Relaxed structures from a DFT study of Cr in place of Ga at the 180° domain wall on (10-10) in wurtzite GaN

They can include metastable forms and reference structures, such as a clean host or a free molecule. Learned potentials proposed many of the starting structures, and made any amorphous part.

The defect with the wall at one place (CrGa107N108, net moment 3 μB), relaxed in r2SCAN+rVV10:
216
Lattice="10.3488 0 0 0 9.5308 0 0.0003 1.5883 24.8542" pbc="T T T"
N 2.858 2.296 0.972
Ga 4.838 2.296 0.981
N 8.033 2.296 0.972
Ga 10.012 2.296 0.982
N 2.858 5.473 0.972
Ga 4.838 5.473 0.981
N 8.033 5.473 0.972
Ga 10.012 5.473 0.982
N 2.858 8.65 0.972
Ga 4.838 8.649 0.981
N 8.032 8.65 0.972
Ga 10.012 8.649 0.981
N 0.291 0.707 1.867
Ga 2.232 0.707 1.852
N 5.465 0.707 1.867
Ga 7.406 0.707 1.852
N 0.291 3.884 1.868
Ga 2.232 3.884 1.852
N 5.465 3.884 1.868
Ga 7.406 3.884 1.852
N 0.291 7.061 1.868
Ga 2.232 7.061 1.852
N 5.465 7.061 1.867
Ga 7.406 7.061 1.852
N 2.868 0.707 3.696
Ga 4.814 0.707 3.704
N 8.043 0.708 3.696
Ga 9.989 0.707 3.705
N 2.868 3.885 3.696
Ga 4.814 3.885 3.705
N 8.043 3.885 3.696
Ga 9.989 3.885 3.705
N 2.868 7.062 3.696
Ga 4.814 7.062 3.704
N 8.043 7.062 3.696
Ga 9.989 7.062 3.705
N 0.283 2.296 4.613
Ga 2.233 2.296 4.61
N 5.457 2.296 4.614
Ga 7.407 2.296 4.61
N 0.282 5.474 4.614
Ga 2.233 5.474 4.611
N 5.457 5.473 4.614
Ga 7.407 5.474 4.611
N 5.457 8.65 4.614
N 0.282 8.65 4.615
Ga 2.233 8.65 4.611
Ga 7.407 8.65 4.611
N 2.87 2.296 6.447
Ga 4.819 2.296 6.45
N 8.044 2.296 6.447
Ga 9.993 2.296 6.448
N 2.87 5.475 6.447
Ga 4.819 5.474 6.45
N 8.044 5.475 6.447
Ga 9.993 5.476 6.45
N 2.87 8.65 6.448
N 8.044 8.65 6.448
Ga 4.819 8.65 6.45
Ga 9.994 8.651 6.452
N 0.282 0.71 7.366
Ga 2.231 0.708 7.363
N 5.457 0.708 7.366
Ga 7.407 0.708 7.364
N 0.283 3.886 7.359
Ga 2.232 3.885 7.36
N 5.457 3.885 7.363
Ga 7.406 3.885 7.36
N 0.282 7.064 7.37
Ga 2.232 7.062 7.364
N 5.457 7.062 7.366
Ga 7.407 7.063 7.365
N 2.873 0.707 9.199
Ga 4.824 0.707 9.203
N 8.045 0.709 9.199
Ga 9.994 0.712 9.207
N 2.871 3.885 9.195
Ga 4.82 3.885 9.199
N 8.045 3.886 9.195
Ga 9.995 3.887 9.192
N 2.872 7.062 9.2
Ga 4.824 7.063 9.204
N 8.045 7.062 9.201
Ga 9.995 7.063 9.211
N 0.283 2.304 10.109
Ga 2.228 2.298 10.106
N 5.456 2.297 10.115
Ga 7.401 2.298 10.105
N 0.283 5.469 10.113
Ga 2.229 5.472 10.107
N 5.457 5.472 10.115
Ga 7.402 5.472 10.106
N 0.28 8.659 10.123
Ga 2.23 8.651 10.107
N 5.462 8.65 10.123
Ga 7.415 8.652 10.116
N 2.884 2.297 11.941
N 8.048 2.301 11.941
Ga 9.987 2.312 11.947
N 2.886 5.466 11.942
N 8.048 5.465 11.943
Ga 4.824 2.295 11.959
Ga 9.987 5.444 11.953
Ga 4.825 5.471 11.959
N 2.867 8.645 11.952
Ga 4.817 8.648 11.964
N 8.082 8.65 11.955
Cr 10.036 8.636 11.996
N 0.274 3.877 12.841
Ga 2.249 3.882 12.83
N 5.443 3.883 12.843
Ga 7.42 3.882 12.834
Ga 2.252 7.042 12.837
N 5.452 7.061 12.839
Ga 7.438 7.057 12.832
Ga 2.25 10.249 12.831
N 5.451 10.236 12.839
Ga 7.437 10.24 12.83
N 0.266 10.288 12.834
N 0.272 6.986 12.856
Ga 0.336 3.88 14.78
N 2.317 3.882 14.774
Ga 5.51 3.882 14.785
N 7.49 3.881 14.776
Ga 0.339 7.04 14.794
N 2.318 7.059 14.778
Ga 5.516 7.059 14.782
N 7.494 7.057 14.776
Ga 0.335 10.244 14.783
N 2.313 10.237 14.772
Ga 5.516 10.236 14.781
N 7.495 10.237 14.774
Ga 2.942 2.294 15.654
N 4.884 2.292 15.67
Ga 8.118 2.295 15.657
N 10.058 2.296 15.675
Ga 2.944 5.468 15.657
N 4.885 5.472 15.671
Ga 8.117 5.468 15.658
N 10.057 5.46 15.683
Ga 2.944 8.649 15.652
N 4.885 8.648 15.667
Ga 8.12 8.646 15.654
N 10.062 8.645 15.664
Ga 0.361 2.294 17.511
N 2.308 2.294 17.499
Ga 5.535 2.293 17.508
N 7.481 2.294 17.5
Ga 0.362 5.467 17.515
N 2.308 5.47 17.501
Ga 5.535 5.471 17.509
N 7.481 5.47 17.502
Ga 0.362 8.647 17.505
N 2.308 8.648 17.497
Ga 5.536 8.648 17.506
N 7.482 8.647 17.498
Ga 2.944 3.881 18.414
N 4.894 3.882 18.417
Ga 8.118 3.882 18.415
N 10.068 3.88 18.423
Ga 2.944 7.06 18.412
N 4.894 7.06 18.417
Ga 8.118 7.059 18.413
N 10.069 7.06 18.417
Ga 2.944 10.236 18.413
N 4.894 10.235 18.417
Ga 8.118 10.236 18.413
N 10.068 10.234 18.417
N 2.307 7.06 20.25
N 2.307 10.236 20.25
Ga 0.357 3.882 20.259
N 2.307 3.882 20.251
Ga 5.531 3.882 20.255
N 7.481 3.882 20.252
Ga 0.357 7.06 20.255
Ga 5.531 7.06 20.255
N 7.481 7.06 20.251
Ga 0.357 10.236 20.255
Ga 5.531 10.236 20.255
N 7.481 10.236 20.25
Ga 2.949 2.294 21.16
N 4.895 2.294 21.169
Ga 8.123 2.294 21.161
N 10.069 2.293 21.17
Ga 2.949 5.471 21.16
N 4.895 5.471 21.169
Ga 8.123 5.471 21.16
N 10.069 5.472 21.17
Ga 2.949 8.648 21.16
N 4.895 8.648 21.169
Ga 8.123 8.648 21.16
N 10.069 8.648 21.169
Ga 0.357 2.294 23.014
N 2.298 2.295 22.997
Ga 5.531 2.295 23.013
N 7.472 2.295 22.998
Ga 0.357 5.472 23.014
N 2.298 5.472 22.997
Ga 5.531 5.472 23.013
N 7.472 5.472 22.998
Ga 0.357 8.648 23.013
N 2.298 8.649 22.997
Ga 5.532 8.649 23.013
N 7.472 8.649 22.997
Ga 2.925 3.883 23.884
N 4.905 3.883 23.893
Ga 8.1 3.883 23.884
N 10.079 3.883 23.893
Ga 2.925 7.06 23.884
N 4.905 7.06 23.893
Ga 8.1 7.06 23.884
N 10.079 7.06 23.893
Ga 2.925 10.237 23.884
N 4.905 10.237 23.893
Ga 8.1 10.237 23.884
N 10.079 10.237 23.893

The defect with the wall at one place (CrGa107N108, net moment 3 μB), relaxed in r2SCAN+rVV10:
216
Lattice="10.3488 0 0 0 9.5308 0 0.0003 1.5883 24.8542" pbc="T T T"
N 2.858 2.299 0.972
Ga 4.837 2.298 0.981
N 8.032 2.299 0.971
Ga 10.012 2.299 0.981
N 2.858 5.476 0.971
Ga 4.837 5.476 0.981
N 8.032 5.476 0.97
Ga 10.012 5.476 0.979
N 2.858 8.653 0.972
Ga 4.837 8.652 0.982
N 8.032 8.653 0.972
Ga 10.012 8.652 0.981
Ga 7.405 3.888 1.849
N 0.29 0.711 1.866
Ga 2.231 0.711 1.851
N 5.465 0.71 1.867
Ga 7.406 0.711 1.851
N 0.291 3.889 1.863
Ga 2.231 3.888 1.85
N 5.465 3.887 1.866
N 0.29 7.064 1.866
Ga 2.231 7.064 1.851
N 5.465 7.064 1.867
Ga 7.405 7.064 1.851
N 2.867 0.714 3.695
Ga 4.813 0.713 3.704
N 8.042 0.714 3.695
Ga 9.987 0.714 3.702
N 2.867 3.891 3.694
Ga 4.813 3.89 3.703
N 8.041 3.891 3.693
Ga 9.987 3.893 3.698
N 2.867 7.067 3.695
Ga 4.813 7.066 3.703
N 8.041 7.067 3.694
Ga 9.987 7.068 3.702
N 0.281 2.307 4.604
Ga 2.231 2.303 4.608
N 5.455 2.302 4.612
Ga 7.405 2.303 4.607
N 0.281 5.48 4.611
Ga 2.231 5.479 4.609
N 5.455 5.478 4.613
Ga 7.405 5.479 4.609
N 0.281 8.656 4.61
Ga 2.231 8.656 4.609
N 5.455 8.655 4.613
Ga 7.406 8.656 4.609
N 2.868 2.307 6.445
Ga 4.816 2.304 6.447
N 8.04 2.307 6.443
Ga 9.99 2.314 6.437
N 2.867 5.481 6.446
Ga 4.816 5.479 6.448
N 8.041 5.481 6.445
Ga 9.99 5.483 6.445
N 2.866 8.658 6.446
Ga 4.815 8.656 6.447
N 8.042 8.657 6.445
Ga 9.991 8.662 6.445
N 0.281 0.729 7.34
Ga 2.229 0.718 7.358
N 5.453 0.714 7.362
Ga 7.402 0.717 7.356
N 0.28 3.898 7.363
Ga 2.229 3.893 7.363
N 5.454 3.892 7.365
Ga 7.404 3.893 7.362
N 0.28 7.071 7.36
Ga 2.23 7.069 7.362
N 5.453 7.068 7.365
Ga 7.403 7.069 7.361
N 2.873 0.718 9.194
Ga 4.822 0.714 9.198
N 8.037 0.72 9.189
Ga 9.985 0.739 9.172
N 2.867 3.893 9.199
Ga 4.816 3.891 9.2
N 8.043 3.893 9.197
Ga 9.992 3.902 9.199
N 2.866 7.069 9.198
Ga 4.819 7.067 9.2
N 8.04 7.067 9.195
Ga 9.988 7.076 9.191
N 0.281 2.312 10.107
Ga 2.23 2.303 10.112
N 5.455 2.302 10.115
Ga 7.403 2.303 10.111
N 0.279 5.491 10.124
Ga 2.229 5.481 10.118
N 5.455 5.479 10.117
Ga 7.404 5.479 10.115
N 0.273 8.698 10.065
Ga 2.227 8.662 10.1
N 5.459 8.655 10.118
Ga 7.415 8.66 10.112
N 2.871 2.289 11.948
N 8.042 2.291 11.946
Ga 9.991 2.283 11.942
N 2.851 8.636 11.949
N 8.08 8.639 11.943
Cr 10.048 8.604 11.943
Ga 4.823 2.29 11.953
N 2.872 5.465 11.952
Ga 4.823 5.469 11.955
N 8.041 5.464 11.952
Ga 9.99 5.453 11.967
Ga 4.815 8.643 11.952
N 0.281 3.864 12.87
Ga 2.226 3.876 12.861
N 5.454 3.879 12.87
Ga 7.4 3.876 12.862
N 0.285 6.999 12.94
Ga 2.227 7.039 12.88
N 5.461 7.06 12.87
Ga 7.414 7.057 12.865
N 0.276 10.229 12.856
Ga 2.228 10.234 12.86
N 5.461 10.229 12.865
Ga 7.416 10.226 12.853
N 2.877 3.875 14.699
Ga 4.818 3.876 14.714
N 8.054 3.873 14.697
Ga 9.995 3.868 14.716
N 2.886 7.05 14.71
N 8.049 7.048 14.708
Ga 4.825 7.053 14.717
N 2.879 10.228 14.695
Ga 4.823 10.229 14.711
N 8.053 10.227 14.695
Ga 9.994 10.216 14.709
Ga 9.988 7.033 14.752
N 0.272 2.275 15.592
Ga 2.251 2.285 15.584
N 5.447 2.287 15.592
Ga 7.427 2.284 15.582
N 0.269 5.442 15.623
Ga 2.248 5.461 15.593
N 5.446 5.462 15.596
Ga 7.423 5.458 15.588
N 0.273 8.635 15.602
Ga 2.252 8.64 15.588
N 5.447 8.643 15.596
Ga 7.425 8.641 15.586
Ga 0.339 2.285 17.537
N 2.319 2.289 17.527
Ga 5.515 2.288 17.536
N 7.495 2.287 17.525
N 2.323 5.465 17.536
Ga 5.514 5.465 17.54
N 7.494 5.464 17.53
Ga 0.342 8.641 17.543
N 2.321 8.643 17.53
Ga 5.515 8.643 17.538
N 7.495 8.642 17.528
Ga 0.343 5.457 17.555
Ga 2.948 3.875 18.409
N 4.888 3.876 18.424
Ga 8.121 3.875 18.408
N 10.061 3.868 18.432
Ga 2.949 7.055 18.409
N 4.889 7.055 18.424
Ga 8.122 7.053 18.407
N 10.063 7.052 18.428
Ga 2.947 10.233 18.407
N 4.888 10.232 18.424
Ga 8.122 10.231 18.407
N 10.062 10.23 18.426
Ga 0.363 3.876 20.268
N 2.31 3.879 20.253
Ga 5.537 3.879 20.263
N 7.484 3.879 20.252
Ga 0.363 7.056 20.266
N 2.31 7.057 20.253
Ga 5.538 7.057 20.263
N 7.484 7.056 20.252
Ga 0.363 10.233 20.265
N 2.31 10.234 20.252
Ga 5.537 10.234 20.263
N 7.484 10.234 20.251
Ga 2.95 2.291 21.161
N 4.897 2.291 21.171
Ga 8.124 2.291 21.16
N 10.071 2.289 21.174
Ga 2.95 5.468 21.159
N 4.897 5.468 21.17
Ga 8.124 5.468 21.159
N 10.071 5.467 21.171
Ga 2.95 8.646 21.16
N 4.897 8.646 21.17
Ga 8.124 8.646 21.159
N 10.071 8.645 21.171
Ga 0.359 2.293 23.017
N 2.3 2.294 22.999
Ga 5.533 2.294 23.016
N 7.474 2.294 22.998
Ga 0.359 5.47 23.015
N 2.3 5.471 22.998
Ga 5.533 5.471 23.015
N 7.474 5.471 22.997
Ga 0.359 8.648 23.015
N 2.3 8.649 22.998
Ga 5.534 8.648 23.015
N 7.474 8.649 22.997
Ga 2.926 3.883 23.884
N 4.906 3.883 23.893
Ga 8.101 3.883 23.883
N 10.08 3.882 23.893
Ga 2.926 7.06 23.883
N 4.906 7.06 23.893
Ga 8.1 7.06 23.882
N 10.08 7.06 23.892
Ga 2.926 10.237 23.884
N 4.906 10.236 23.894
Ga 8.101 10.237 23.884
N 10.08 10.236 23.894
